Relaxed structures from a DFT study of Hf(NMe2)4 adsorbed on bare Rh(111)

They can include metastable forms and reference structures, such as a clean host or a free molecule. Learned potentials proposed many of the starting structures, and made any amorphous part.

A slab (C8H24HfN4Rh64), relaxed in r2SCAN+rVV10 with the first 32 atoms held:
101
Lattice="10.7142 0 0 -5.3571 9.2788 0 0 0 30" pbc="T T F"
Rh 0 1.546 5
Rh 2.679 1.546 5
Rh 5.357 1.546 5
Rh 8.036 1.546 5
Rh -1.339 3.866 5
Rh 1.339 3.866 5
Rh 4.018 3.866 5
Rh 6.696 3.866 5
Rh -2.679 6.186 5
Rh 0 6.186 5
Rh 2.679 6.186 5
Rh 5.357 6.186 5
Rh -4.018 8.506 5
Rh -1.339 8.506 5
Rh 1.339 8.506 5
Rh 4.018 8.506 5
Rh 1.339 0.773 7.187
Rh 4.018 0.773 7.187
Rh 6.696 0.773 7.187
Rh 9.375 0.773 7.187
Rh 0 3.093 7.187
Rh 2.679 3.093 7.187
Rh 5.357 3.093 7.187
Rh 8.036 3.093 7.187
Rh -1.339 5.413 7.187
Rh 1.339 5.413 7.187
Rh 4.018 5.413 7.187
Rh 6.696 5.413 7.187
Rh -2.679 7.732 7.187
Rh 0 7.732 7.187
Rh 2.679 7.732 7.187
Rh 5.357 7.732 7.187
Rh 1.337 2.321 9.325
Rh 4.014 2.334 9.321
Rh 6.691 2.321 9.32
Rh 9.371 2.315 9.32
Rh 0.003 4.645 9.322
Rh 8.025 4.646 9.319
Rh 2.685 4.664 9.348
Rh 5.341 4.667 9.35
Rh -1.343 6.962 9.322
Rh 6.666 6.959 9.347
Rh -2.692 9.276 9.319
Rh 0.006 9.275 9.319
Rh 2.688 9.259 9.349
Rh 5.34 9.261 9.345
Rh 1.361 6.961 9.35
Rh 4.012 6.962 9.467
Rh 2.684 1.543 11.474
Rh 5.337 1.549 11.473
Rh 0.002 1.57 11.465
Rh 8.009 1.577 11.463
Rh 1.322 3.85 11.465
Rh 4.014 3.845 11.471
Rh 6.703 3.843 11.463
Rh -1.346 3.867 11.47
Rh -2.66 6.19 11.464
Rh -0.036 6.194 11.464
Rh -4.003 8.523 11.468
Rh -1.352 8.525 11.47
Rh 1.301 8.53 11.476
Rh 5.425 6.143 11.717
Rh 2.606 6.156 11.733
Rh 4.003 8.59 11.707
H -0.194 1.582 13.734
H 1.214 3.969 13.726
H -2.754 6.031 13.741
H 0.015 6.043 13.727
N 5.844 5.918 13.83
N 4.011 9.081 13.822
H 8.111 1.511 13.912
H 6.695 3.975 13.919
N 2.13 5.881 13.852
H 0.751 0.104 13.99
H 2.965 3.934 13.996
H 4.937 4.009 14.038
Hf 3.979 6.951 13.996
H -3.564 7.586 13.994
H 0.859 7.577 13.999
H 1.904 9.25 14.024
C -0.191 0.594 14.243
C 2.054 4.476 14.249
C -3.609 6.526 14.25
C 8.174 0.487 14.326
C 5.841 4.542 14.335
C 0.874 6.517 14.251
H -0.23 0.79 15.323
H 1.861 4.382 15.326
H -3.46 6.397 15.33
H 0.696 6.395 15.328
H 8.212 0.555 15.422
H 5.923 4.544 15.431
H 5.761 7.987 16.043
N 3.929 6.926 16.08
H 2.172 5.905 16.618
C 5.042 7.569 16.752
C 3.026 6.4 17.074
H 5.594 6.864 17.395
H 4.707 8.396 17.398
H 3.524 5.666 17.729
H 2.638 7.195 17.731

A slab (C8H24HfN4Rh64), relaxed in rev-vdW-DF2 with the first 32 atoms held:
101
Lattice="10.7806 0 0 -5.3903 9.3363 0 0 0 30.186" pbc="T T F"
Rh 0 1.556 5.031
Rh 2.696 1.556 5.031
Rh 5.39 1.556 5.031
Rh 8.086 1.556 5.031
Rh -1.347 3.89 5.031
Rh 1.347 3.89 5.031
Rh 4.043 3.89 5.031
Rh 6.737 3.89 5.031
Rh -2.696 6.224 5.031
Rh 0 6.224 5.031
Rh 2.696 6.224 5.031
Rh 5.39 6.224 5.031
Rh -4.043 8.559 5.031
Rh -1.347 8.559 5.031
Rh 1.347 8.559 5.031
Rh 4.043 8.559 5.031
Rh 1.347 0.778 7.232
Rh 4.043 0.778 7.232
Rh 6.737 0.778 7.232
Rh 9.433 0.778 7.232
Rh 0 3.112 7.232
Rh 2.696 3.112 7.232
Rh 5.39 3.112 7.232
Rh 8.086 3.112 7.232
Rh -1.347 5.447 7.232
Rh 1.347 5.447 7.232
Rh 4.043 5.447 7.232
Rh 6.738 5.447 7.232
Rh -2.696 7.78 7.232
Rh 0 7.78 7.232
Rh 2.696 7.78 7.232
Rh 5.39 7.78 7.232
Rh 1.345 2.336 9.383
Rh 4.037 2.348 9.382
Rh 6.731 2.336 9.379
Rh 9.428 2.331 9.379
Rh 0 4.674 9.38
Rh 2.701 4.694 9.41
Rh 5.374 4.697 9.411
Rh 8.074 4.675 9.378
Rh -1.353 7.007 9.38
Rh 1.368 7.004 9.412
Rh 6.707 7.002 9.409
Rh -2.709 9.334 9.381
Rh 0.005 9.333 9.381
Rh 2.705 9.318 9.411
Rh 5.371 9.319 9.407
Rh 4.036 7.006 9.534
Rh 0.002 1.582 11.532
Rh 2.699 1.553 11.547
Rh 5.371 1.558 11.546
Rh 8.06 1.588 11.53
Rh -1.354 3.892 11.542
Rh 1.328 3.874 11.531
Rh 4.038 3.871 11.543
Rh 6.746 3.868 11.531
Rh -2.675 6.226 11.532
Rh -0.037 6.23 11.532
Rh -4.03 8.574 11.541
Rh -1.359 8.576 11.544
Rh 1.311 8.582 11.548
Rh 2.622 6.195 11.811
Rh 5.459 6.181 11.796
Rh 4.028 8.643 11.786
H -0.193 1.581 13.828
H 1.234 3.999 13.82
H 0.026 6.092 13.834
N 5.873 5.952 13.926
H -2.782 6.076 13.851
N 4.032 9.135 13.919
H 8.162 1.516 14.013
H 6.734 4.003 14.024
N 2.149 5.922 13.955
H 0.75 0.09 14.091
H 2.995 3.967 14.104
H 4.963 4.032 14.131
Hf 4.006 6.995 14.096
H -3.606 7.636 14.099
H 0.881 7.632 14.109
H 1.914 9.303 14.121
C -0.197 0.588 14.344
C 8.223 0.485 14.426
C 2.075 4.511 14.353
C 5.87 4.571 14.436
C -3.648 6.569 14.358
C 0.893 6.564 14.361
H -0.24 0.787 15.432
H 1.874 4.415 15.438
H -3.507 6.439 15.448
H 0.718 6.441 15.447
H 8.263 0.549 15.532
H 5.945 4.577 15.542
N 3.984 6.984 16.195
H 5.816 8.069 16.191
H 2.221 5.936 16.713
C 5.085 7.635 16.888
C 3.076 6.436 17.18
H 5.637 6.924 17.54
H 4.728 8.457 17.544
H 3.582 5.694 17.834
H 2.676 7.226 17.851

A slab (C8H24HfN4Rh64), relaxed in vdW-DF2 with the first 32 atoms held:
101
Lattice="11.1738 0 0 -5.5869 9.6768 0 0 0 31.287" pbc="T T F"
Rh 0 1.612 5.214
Rh 2.794 1.612 5.214
Rh 5.587 1.612 5.214
Rh 8.381 1.612 5.214
Rh -1.396 4.032 5.214
Rh 1.396 4.032 5.214
Rh 4.19 4.032 5.214
Rh 6.983 4.032 5.214
Rh -2.794 6.451 5.214
Rh 0 6.451 5.214
Rh 2.794 6.451 5.214
Rh 5.587 6.451 5.214
Rh -4.19 8.871 5.214
Rh -1.396 8.871 5.214
Rh 1.396 8.871 5.214
Rh 4.19 8.871 5.214
Rh 1.396 0.806 7.495
Rh 4.19 0.806 7.495
Rh 6.983 0.806 7.495
Rh 9.777 0.806 7.495
Rh 0 3.226 7.495
Rh 2.794 3.226 7.495
Rh 5.587 3.226 7.495
Rh 8.381 3.226 7.495
Rh -1.396 5.645 7.495
Rh 1.396 5.645 7.495
Rh 4.19 5.645 7.495
Rh 6.983 5.645 7.495
Rh -2.794 8.064 7.495
Rh 0 8.064 7.495
Rh 2.794 8.064 7.495
Rh 5.587 8.064 7.495
Rh 1.395 2.42 9.716
Rh 4.185 2.436 9.72
Rh 6.975 2.42 9.714
Rh 9.772 2.412 9.711
Rh 0.004 4.846 9.712
Rh 8.366 4.846 9.71
Rh -1.402 7.265 9.714
Rh -2.81 9.673 9.719
Rh 0.008 9.672 9.718
Rh 2.803 4.871 9.752
Rh 5.567 4.875 9.756
Rh 1.427 7.259 9.755
Rh 6.943 7.257 9.754
Rh 2.808 9.65 9.756
Rh 5.563 9.652 9.751
Rh 4.183 7.261 9.938
Rh 0.002 1.644 11.938
Rh 8.357 1.649 11.94
Rh 1.374 4.017 11.937
Rh 6.996 4.01 11.942
Rh -2.769 6.45 11.938
Rh -0.037 6.454 11.937
Rh 2.796 1.611 11.969
Rh 5.567 1.614 11.966
Rh -1.402 4.035 11.957
Rh 4.184 4.01 11.958
Rh -4.175 8.888 11.957
Rh -1.408 8.888 11.963
Rh 1.358 8.894 11.964
Rh 2.727 6.427 12.32
Rh 5.656 6.408 12.303
Rh 4.175 8.958 12.294
H -0.223 1.527 14.507
H 1.363 4.224 14.508
N 6.049 6.186 14.534
H -2.991 6.327 14.515
H 0.136 6.346 14.507
N 4.176 9.425 14.53
N 2.268 6.162 14.584
H 0.702 0.039 14.716
H 8.498 1.472 14.668
H 3.113 4.202 14.731
H 6.909 4.229 14.675
H 5.15 4.252 14.739
Hf 4.151 7.25 14.707
H -3.818 7.872 14.719
H 0.99 7.873 14.732
H 2.051 9.613 14.73
C 8.547 0.443 15.05
C -0.229 0.536 14.983
C 2.203 4.733 15.003
C -3.853 6.818 14.989
C 0.996 6.819 15.003
C 6.043 4.786 15.057
H 8.577 0.474 16.148
H -0.267 0.684 16.07
H 2.053 4.653 16.087
H -3.746 6.714 16.076
H 0.852 6.729 16.087
H 6.086 4.799 16.155
N 4.16 7.258 16.84
H 6.008 8.33 16.886
H 2.379 6.222 17.361
C 5.27 7.903 17.565
C 3.223 6.714 17.832
H 5.796 7.186 18.215
H 4.907 8.718 18.212
H 3.717 5.978 18.488
H 2.827 7.508 18.486
